Relaxed structures: Cmcm YSi(010) on P63/mmc V2GaC(0001)

4 cells of YSi(010) on 9 of V2GaC(0001), with [102] along [11-20]; the film is strained by +2.1% and −1.4% in the plane and +0.0% along its normal. The learned potential PET-MAD placed the film on the substrate, for up to three pairs of terminations. DFT then relaxed up to 6 Å on each side of the interface, with the rest of the substrate held and the rest of the film rigid, and the same atoms of each slab alone.

The interface (18 C, 18 Ga, 24 Si, 36 V and 24 Y atoms), relaxed in r2SCAN+rVV10:
120
Lattice="8.7361 0 0 -4.3681 7.5657 0 0 0 40.32" pbc="T T F"
Ga 0.001 1.687 6.981
Ga 2.913 1.687 6.981
Ga 5.825 1.687 6.981
Ga -1.455 4.208 6.981
Ga 1.457 4.208 6.981
Ga 4.369 4.208 6.981
Ga -2.911 6.73 6.981
Ga 0.001 6.73 6.981
Ga 2.913 6.73 6.981
V 1.456 0.843 9.066
V 4.368 0.843 9.066
V 7.28 0.843 9.066
V 0 3.365 9.066
V 2.912 3.365 9.066
V 5.824 3.365 9.066
V -1.456 5.887 9.066
V 1.456 5.887 9.066
V 4.368 5.887 9.066
C -0.002 0.003 10.167
C 2.91 0.003 10.167
C 5.822 0.003 10.167
C -1.458 2.525 10.167
C 1.454 2.525 10.167
C 4.366 2.525 10.167
C -2.914 5.047 10.167
C -0.002 5.047 10.167
C 2.91 5.047 10.167
V -0.001 1.684 11.269
V 2.911 1.684 11.269
V 5.823 1.684 11.269
V -1.457 4.206 11.269
V 1.455 4.206 11.269
V 4.367 4.206 11.269
V -2.913 6.728 11.269
V -0.001 6.728 11.269
V 2.911 6.728 11.269
Ga 1.446 0.848 13.346
Ga 7.265 0.851 13.346
Ga 2.912 3.364 13.346
Ga 4.359 5.893 13.346
Ga 4.388 0.827 13.364
Ga -0.013 3.376 13.353
Ga 5.848 3.355 13.364
Ga -1.438 5.876 13.356
Ga 1.44 5.892 13.353
V -0.049 1.704 15.432
V 2.923 1.685 15.413
V 1.435 4.217 15.432
V 4.372 4.194 15.413
V -2.895 6.717 15.408
V 2.869 6.759 15.432
V 5.86 1.662 15.497
V -1.444 4.208 15.494
V 0.003 6.715 15.494
C 8.7 0.022 16.485
C 1.464 2.528 16.499
C 4.359 2.529 16.505
C -2.886 5.048 16.544
C 2.912 5.037 16.5
C -1.445 7.543 16.544
C -0.016 5.055 16.635
C 5.829 0.018 16.653
C 7.268 2.511 16.653
V 1.444 0.813 17.485
V 4.387 5.912 17.486
V 4.311 0.889 17.646
V 0.064 3.347 17.648
V 5.755 3.391 17.646
V 1.503 5.839 17.648
V 2.911 3.365 17.657
V 7.358 0.797 17.791
V -1.517 5.921 17.791
Si 1.342 4.269 19.586
Si 4.543 2.421 19.66
Y 1.808 1.462 20.124
Y 4.006 5.27 20.125
Y -1.438 3.403 20.215
Y 0.703 7.111 20.215
Si 7.776 0.555 20.765
Si -1.985 6.19 20.797
Si 2.898 3.372 22.337
Si -3.665 7.161 22.31
Si 6.203 1.463 22.373
Si -0.423 5.289 22.412
Y 3.44 0.572 23.029
Y 0.185 2.444 23.027
Y 5.594 4.302 23.029
Y 2.344 6.185 23.027
Y 6.164 1.486 25.327
Y 2.888 3.378 25.327
Y -0.389 5.269 25.327
Y -3.664 7.16 25.327
Si 3.435 0.541 26.002
Si 0.159 2.432 26.002
Si 5.619 4.323 26.002
Si 2.343 6.215 26.002
Si 1.796 1.488 27.605
Si -1.48 3.379 27.605
Si 3.98 5.27 27.605
Si 0.704 7.162 27.605
Y 7.802 0.541 28.279
Y 4.526 2.432 28.279
Y 1.25 4.324 28.279
Y -2.026 6.215 28.279
Y 1.794 1.486 30.574
Y -1.482 3.377 30.574
Y 3.978 5.269 30.574
Y 0.702 7.16 30.574
Si 7.799 0.544 31.274
Si 4.523 2.435 31.274
Si 1.247 4.326 31.274
Si -2.029 6.218 31.274
Si 6.162 1.491 32.855
Si 2.886 3.382 32.855
Si -0.39 5.274 32.855
Si -3.666 7.165 32.855
Y 3.431 0.545 33.444
Y 0.155 2.437 33.444
Y 5.615 4.328 33.444
Y 2.339 6.22 33.444

The strained slab of Cmcm YSi(010) alone (24 Si and 24 Y atoms), relaxed in r2SCAN+rVV10:
48
Lattice="8.7361 0 0 -4.3681 7.5657 0 0 0 26.88" pbc="T T F"
Y 1.791 1.486 6.798
Y -1.485 3.378 6.798
Y 3.975 5.269 6.798
Y 0.699 7.16 6.798
Si 7.797 0.54 7.384
Si 4.521 2.432 7.384
Si 1.245 4.323 7.384
Si -2.031 6.215 7.384
Si 6.159 1.486 8.985
Si 2.883 3.377 8.985
Si -0.393 5.269 8.985
Si -3.669 7.16 8.985
Y 3.429 0.54 9.663
Y 0.153 2.431 9.663
Y 5.613 4.323 9.663
Y 2.337 6.214 9.663
Y 6.159 1.485 11.964
Y 2.883 3.376 11.964
Y -0.393 5.268 11.964
Y -3.669 7.159 11.964
Si 3.43 0.539 12.639
Si 0.155 2.431 12.639
Si 5.615 4.322 12.639
Si 2.338 6.214 12.639
Si 1.792 1.486 14.242
Si -1.484 3.378 14.242
Si 3.976 5.269 14.242
Si 0.7 7.161 14.242
Y 7.798 0.54 14.917
Y 4.522 2.431 14.917
Y 1.246 4.322 14.917
Y -2.03 6.214 14.917
Y 1.79 1.485 17.211
Y -1.486 3.376 17.211
Y 3.974 5.267 17.211
Y 0.698 7.159 17.211
Si 7.795 0.542 17.912
Si 4.519 2.434 17.912
Si 1.243 4.325 17.912
Si -2.033 6.217 17.912
Si 6.158 1.49 19.493
Si 2.882 3.381 19.493
Si -0.394 5.273 19.493
Si -3.67 7.164 19.493
Y 3.426 0.544 20.081
Y 0.151 2.436 20.081
Y 5.611 4.327 20.081
Y 2.334 6.218 20.081

The interface (18 C, 18 Ga, 24 Si, 36 V and 24 Y atoms), relaxed in r2SCAN+rVV10:
120
Lattice="8.7361 0 0 -4.3681 7.5657 0 0 0 40.32" pbc="T T F"
V -0.001 1.68 6.81
V 2.911 1.68 6.81
V 5.824 1.68 6.81
V -1.457 4.202 6.81
V 1.455 4.202 6.81
V 4.367 4.202 6.81
V -2.913 6.724 6.81
V -0.001 6.724 6.81
V 2.911 6.724 6.81
C 0.001 0 7.852
C 2.913 0 7.852
C 5.825 0 7.852
C -1.455 2.522 7.852
C 1.457 2.522 7.852
C 4.369 2.522 7.852
C -2.911 5.044 7.852
C 0.001 5.044 7.852
C 2.913 5.044 7.852
V 1.458 0.841 8.953
V 4.37 0.841 8.953
V 7.282 0.841 8.953
V 0.002 3.362 8.953
V 2.914 3.362 8.953
V 5.826 3.362 8.953
V -1.454 5.884 8.953
V 1.458 5.884 8.953
V 4.37 5.884 8.953
Ga 0 1.681 11.052
Ga 2.912 1.681 11.052
Ga 5.824 1.681 11.052
Ga -1.456 4.203 11.052
Ga 1.456 4.203 11.052
Ga 4.368 4.203 11.052
Ga -2.912 6.725 11.052
Ga 0 6.725 11.052
Ga 2.912 6.725 11.052
V 1.459 0.835 13.122
V 4.383 0.833 13.138
V 7.276 0.844 13.142
V -0.012 3.371 13.127
V 2.919 3.364 13.121
V 5.828 3.37 13.14
V -1.46 5.88 13.141
V 1.451 5.888 13.141
V 4.358 5.892 13.134
C -0.008 0.013 14.24
C -1.463 2.543 14.25
C 1.478 2.51 14.205
C 4.394 2.524 14.226
C 2.898 5.045 14.239
C 5.81 5.055 14.242
C -1.445 7.545 14.229
C 5.825 0 14.256
C -0.021 5.041 14.25
V 0.011 1.718 15.292
V 2.954 1.66 15.284
V 1.43 4.177 15.29
V 4.356 4.204 15.314
V -2.92 6.74 15.319
V 5.845 1.683 15.352
V -1.505 4.233 15.372
V 0.008 6.708 15.354
V 2.907 6.727 15.36
Ga 1.538 1.005 17.314
Ga 2.832 3.233 17.302
Ga 7.579 0.819 17.5
Ga 5.528 3.345 17.542
Ga 1.614 5.638 17.499
Ga 4.347 5.889 17.517
Ga -1.598 6.161 17.546
Ga 4.811 0.585 17.632
Ga -0.202 3.481 17.557
Y 1.061 0.102 19.991
Y 6.546 2.081 20.01
Y 3.339 4.05 19.997
Y 0.004 5.884 20.01
Si 3.805 1.154 20.826
Si 0.566 3.024 20.839
Si 2.724 6.821 20.839
Si -2.702 4.91 20.856
Si 5.46 0.199 22.378
Si 2.192 2.084 22.419
Si -1.081 3.975 22.39
Si 4.374 5.869 22.391
Y -0.54 1.145 23.057
Y 4.916 3.023 23.06
Y 1.64 4.921 23.058
Y -1.626 6.823 23.06
Y 5.464 0.196 25.375
Y 2.188 2.087 25.375
Y -1.088 3.979 25.375
Y 4.372 5.87 25.375
Si -0.541 1.142 26.05
Si 4.919 3.033 26.05
Si 1.643 4.925 26.05
Si -1.633 6.816 26.05
Si 1.097 0.197 27.653
Si 6.557 2.089 27.653
Si 3.281 3.98 27.653
Si 0.005 5.871 27.653
Y 3.827 1.142 28.328
Y 0.551 3.033 28.328
Y -2.725 4.925 28.328
Y 2.735 6.816 28.328
Y 1.095 0.196 30.622
Y 6.555 2.087 30.622
Y 3.279 3.978 30.622
Y 0.003 5.87 30.622
Si 3.824 1.145 31.322
Si 0.548 3.036 31.322
Si -2.728 4.928 31.322
Si 2.732 6.819 31.322
Si 5.463 0.201 32.903
Si 2.187 2.092 32.903
Si -1.089 3.984 32.903
Si 4.371 5.875 32.903
Y -0.545 1.147 33.492
Y 4.915 3.038 33.492
Y 1.639 4.929 33.492
Y -1.637 6.821 33.492
